Relaxed crystal structures

Tl2Fe(SO4)2·6H2O (P21/c), relaxed in r2SCAN+U:
{"group": "P2_1/c", "cell": {"a": 6.247, "b": 12.364, "c": 9.183, "beta": 105.56}, "sites": [["Tl", "4e", 0.3465, 0.15, 0.6324], ["Fe", "2a", 0, 0, 0], ["H", "4e", 0.0089, 0.6904, 0.6515], ["H", "4e", 0.0759, 0.5997, 0.7759], ["H", "4e", 0.0992, 0.1264, 0.2523], ["H", "4e", 0.3264, 0.0957, 0.2184], ["H", "4e", 0.3255, 0.6463, 0.5258], ["H", "4e", 0.3386, 0.5625, 0.4008], ["S", "4e", 0.2661, 0.6341, 0.0928], ["O", "4e", 0.0197, 0.115, 0.8261], ["O", "4e", 0.0521, 0.673, 0.1159], ["O", "4e", 0.1714, 0.116, 0.1712], ["O", "4e", 0.226, 0.5671, 0.955], ["O", "4e", 0.3002, 0.5697, 0.4972], ["O", "4e", 0.3857, 0.5671, 0.2245], ["O", "4e", 0.4084, 0.7282, 0.0814]]}

Fe3(SO4)4·2H2O (P21/c), relaxed in r2SCAN+U:
{"group": "P2_1/c", "cell": {"a": 5.143, "b": 14.312, "c": 9.655, "beta": 118.98}, "sites": [["Fe", "2a", 0, 0, 0], ["Fe", "4e", 0.2787, 0.154, 0.5265], ["H", "4e", 0.1144, 0.6722, 0.4364], ["H", "4e", 0.36, 0.6059, 0.4389], ["S", "4e", 0.0154, 0.6708, 0.7309], ["S", "4e", 0.4017, 0.5674, 0.1789], ["O", "4e", 0.0151, 0.0707, 0.7992], ["O", "4e", 0.0931, 0.1987, 0.6574], ["O", "4e", 0.1083, 0.6041, 0.1432], ["O", "4e", 0.1585, 0.2211, 0.9208], ["O", "4e", 0.2244, 0.6151, 0.4818], ["O", "4e", 0.3299, 0.7025, 0.8023], ["O", "4e", 0.3736, 0.0263, 0.6107], ["O", "4e", 0.4182, 0.0637, 0.1475], ["O", "4e", 0.4596, 0.131, 0.3864]]}

Fe2O(SO4)2 (C2/m), relaxed in r2SCAN+U:
{"group": "C2/m", "cell": {"a": 12.9, "b": 6.359, "c": 10.021, "beta": 130.92}, "sites": [["Fe", "4i", 0.0517, 0, 0.4056], ["Fe", "4i", 0.3009, 0, 0.8549], ["S", "4i", 0.1644, 0, 0.0314], ["S", "4i", 0.3922, 0, 0.6267], ["O", "4i", 0.0328, 0, 0.8499], ["O", "4i", 0.124, 0, 0.6474], ["O", "4i", 0.2423, 0, 0.4844], ["O", "4i", 0.2804, 0, 0.0326], ["O", "4i", 0.4271, 0, 0.8023], ["O", "8j", 0.047, 0.3155, 0.3865], ["O", "8j", 0.1745, 0.1864, 0.1262]]}

Fe2O(SO4)2 (C2/m), relaxed in r2SCAN+U:
{"group": "C2/m", "cell": {"a": 7.533, "b": 6.371, "c": 7.666, "beta": 118.76}, "sites": [["Fe", "4i", 0.0127, 0, 0.7763], ["S", "4i", 0.3935, 0, 0.6943], ["O", "2a", 0, 0, 0], ["O", "4i", 0.2382, 0, 0.4824], ["O", "4i", 0.2929, 0, 0.8194], ["O", "8j", 0.0244, 0.3147, 0.7384]]}

TlFe3(SO4)2(OH)6 (R-3m), relaxed in r2SCAN+U:
{"group": "R-3m", "cell": {"a": 7.365, "c": 17.638}, "sites": [["Tl", "3a", 0, 0, 0], ["Fe", "9d", 0.5, 0, 0.5], ["H", "18h", 0.1382, 0.8618, 0.5557], ["S", "6c", 0, 0, 0.3053], ["O", "6c", 0, 0, 0.3882], ["O", "18h", 0.1097, 0.8903, 0.7235], ["O", "18h", 0.1281, 0.8719, 0.1373]]}
